Relaxed structures from a DFT study of atomic H adsorbed on bare Si0.5Ge0.5(100), with buckled dimers (p(2×2))

They can include metastable forms and reference structures, such as a clean host or a free molecule. Learned potentials proposed many of the starting structures, and made any amorphous part.

A slab (Ge28H17Si28, net moment 1 μB), relaxed in r2SCAN+rVV10 with the first 32 atoms held:
73
Lattice="11.0667 0 0 0 11.0667 0 0 0 27" pbc="T T F"
H 3.598 0.842 5.015
H 9.121 0.841 5.006
H 4.704 1.916 5.021
H 10.257 1.954 5.036
H 0.807 3.582 5.037
H 6.372 3.599 5.017
H 1.93 4.685 5.029
H 7.483 4.721 5.046
H 9.133 6.326 5.044
H 3.584 6.371 5
H 4.724 7.489 5.036
H 10.237 7.505 5.044
H 0.831 9.102 5.049
H 6.342 9.119 5.042
H 1.928 10.234 5.017
H 7.467 10.225 5.018
Ge 2.767 0 5.959
Ge 8.3 0 5.959
Si 0 2.767 5.959
Ge 5.533 2.767 5.959
Ge 2.767 5.533 5.959
Si 8.3 5.533 5.959
Si 0 8.3 5.959
Si 5.533 8.3 5.959
Si 1.383 1.383 7.343
Ge 6.917 1.383 7.343
Si 4.15 4.15 7.343
Ge 9.683 4.15 7.343
Si 1.383 6.917 7.343
Si 6.917 6.917 7.343
Ge 4.15 9.683 7.343
Ge 9.683 9.683 7.343
Si 2.716 2.821 8.673
Si 0.042 5.524 8.704
Ge 5.539 5.524 8.723
Ge 2.774 8.255 8.743
Si 8.244 8.319 8.687
Si 5.54 11.055 8.713
Ge 0.009 0.03 8.765
Ge 8.345 2.725 8.786
Ge 4.096 1.386 9.981
Ge 9.636 6.903 9.983
Si 6.941 4.14 10.054
Si 1.364 4.152 10.134
Si 1.415 9.674 10.053
Si 9.732 1.389 10.231
Ge 4.183 6.906 10.241
Ge 6.886 9.678 10.17
Ge 5.494 2.801 11.376
Si 8.229 5.566 11.36
Ge 11.045 8.317 11.388
Si 2.759 11.049 11.369
Si 0.057 2.762 11.564
Ge 2.738 5.483 11.638
Ge 8.356 11.045 11.629
Si 5.548 8.312 11.657
Ge 9.663 4.25 12.829
Si 1.51 1.362 12.856
Si 7.025 6.897 12.882
Si 4.039 9.717 12.865
Ge 6.906 1.46 12.96
Ge 4.152 4.013 13.007
Ge 1.444 7.078 13.011
Si 9.666 9.536 12.982
Si 0.665 10.392 13.613
Si 4.781 0.701 13.65
Si 10.372 6.36 13.673
Si 5.988 5.143 14.08
Ge 7.757 3.424 14.161
Ge 3.128 2.263 14.516
Ge 8.652 7.875 14.481
Ge 2.378 8.87 14.496
H 5.693 5.519 15.494

A slab (Ge28H17Si28, net moment 1 μB), relaxed in r2SCAN+rVV10 with the first 32 atoms held:
73
Lattice="11.0667 0 0 0 11.0667 0 0 0 27" pbc="T T F"
H 3.598 0.842 5.015
H 9.121 0.841 5.006
H 4.704 1.916 5.021
H 10.257 1.954 5.036
H 0.807 3.582 5.037
H 6.372 3.599 5.017
H 1.93 4.685 5.029
H 7.483 4.721 5.046
H 9.133 6.326 5.044
H 3.584 6.371 5
H 4.724 7.489 5.036
H 10.237 7.505 5.044
H 0.831 9.102 5.049
H 6.342 9.119 5.042
H 1.928 10.234 5.017
H 7.467 10.225 5.018
Ge 2.767 0 5.959
Ge 8.3 0 5.959
Si 0 2.767 5.959
Ge 5.533 2.767 5.959
Ge 2.767 5.533 5.959
Si 8.3 5.533 5.959
Si 0 8.3 5.959
Si 5.533 8.3 5.959
Si 1.383 1.383 7.343
Ge 6.917 1.383 7.343
Si 4.15 4.15 7.343
Ge 9.683 4.15 7.343
Si 1.383 6.917 7.343
Si 6.917 6.917 7.343
Ge 4.15 9.683 7.343
Ge 9.683 9.683 7.343
Si 2.715 2.819 8.669
Si 0.04 5.526 8.703
Ge 5.543 5.524 8.72
Ge 2.768 8.262 8.74
Si 8.239 8.325 8.689
Si 5.543 11.056 8.718
Ge 0.007 0.032 8.765
Ge 8.342 2.723 8.789
Ge 4.108 1.407 9.98
Ge 9.646 6.923 9.977
Si 1.352 4.134 10.128
Si 6.953 4.158 10.059
Si 1.425 9.693 10.056
Si 9.719 1.37 10.236
Ge 4.186 6.909 10.223
Ge 6.889 9.681 10.187
Ge 5.58 2.745 11.38
Si 8.285 5.551 11.366
Ge -0.001 8.323 11.386
Si 2.814 11.035 11.362
Si 0.025 2.767 11.563
Ge 2.718 5.497 11.6
Si 5.53 8.303 11.658
Ge 8.338 11.058 11.667
Si 1.435 1.282 12.798
Ge 9.587 4.164 12.886
Si 7.04 6.905 12.873
Si 4.048 9.723 12.876
Ge 6.905 1.495 12.998
Ge 4.147 4.053 12.975
Ge 1.416 7.046 13.005
Si 9.648 9.506 12.983
Si 0.663 10.298 13.62
Si 6.269 4.846 13.653
Si 10.366 6.262 13.669
Si 5.07 0.394 14.085
Ge 3.28 2.081 14.148
Ge 7.888 3.244 14.528
Ge 8.678 7.826 14.494
Ge 2.4 8.814 14.482
H 5.37 0.013 15.496

A slab (Ge28H17Si28, net moment 1 μB), relaxed in r2SCAN+rVV10 with the first 32 atoms held:
73
Lattice="11.0667 0 0 0 11.0667 0 0 0 27" pbc="T T F"
H 3.598 0.842 5.015
H 9.121 0.841 5.006
H 4.704 1.916 5.021
H 10.257 1.954 5.036
H 0.807 3.582 5.037
H 6.372 3.599 5.017
H 1.93 4.685 5.029
H 7.483 4.721 5.046
H 9.133 6.326 5.044
H 3.584 6.371 5
H 4.724 7.489 5.036
H 10.237 7.505 5.044
H 0.831 9.102 5.049
H 6.342 9.119 5.042
H 1.928 10.234 5.017
H 7.467 10.225 5.018
Ge 2.767 0 5.959
Ge 8.3 0 5.959
Si 0 2.767 5.959
Ge 5.533 2.767 5.959
Ge 2.767 5.533 5.959
Si 8.3 5.533 5.959
Si 0 8.3 5.959
Si 5.533 8.3 5.959
Si 1.383 1.383 7.343
Ge 6.917 1.383 7.343
Si 4.15 4.15 7.343
Ge 9.683 4.15 7.343
Si 1.383 6.917 7.343
Si 6.917 6.917 7.343
Ge 4.15 9.683 7.343
Ge 9.683 9.683 7.343
Si 2.708 2.827 8.674
Si 0.045 5.52 8.702
Ge 5.545 5.518 8.725
Ge 2.765 8.261 8.742
Si 8.247 8.316 8.683
Si 5.537 11.064 8.719
Ge 0.007 0.036 8.76
Ge 8.347 2.723 8.787
Ge 4.099 1.414 9.986
Ge 9.656 6.92 9.973
Si 1.35 4.139 10.146
Si 6.963 4.153 10.064
Si 1.417 9.697 10.051
Si 9.735 1.385 10.233
Ge 4.17 6.891 10.225
Ge 6.889 9.674 10.166
Ge 5.551 2.779 11.405
Si 8.327 5.523 11.358
Ge 0.028 8.295 11.37
Si 2.774 11.061 11.368
Si 0.031 2.761 11.591
Ge 2.718 5.496 11.635
Si 5.524 8.308 11.628
Ge 8.331 11.057 11.628
Si 6.965 6.826 12.818
Si 1.502 1.349 12.853
Ge 9.599 4.183 12.889
Si 9.714 9.575 12.925
Si 4.03 9.702 12.864
Ge 6.955 1.491 13.024
Ge 4.064 3.983 13.041
Ge 1.363 7.047 12.984
Si 0.722 10.361 13.615
Si 4.834 0.665 13.651
Si 6.2 4.771 13.657
Si 10.599 5.991 14.107
Ge 8.823 7.682 14.112
Ge 3.128 2.193 14.532
Ge 7.909 3.255 14.532
Ge 2.382 8.802 14.479
H 10.893 5.626 15.524
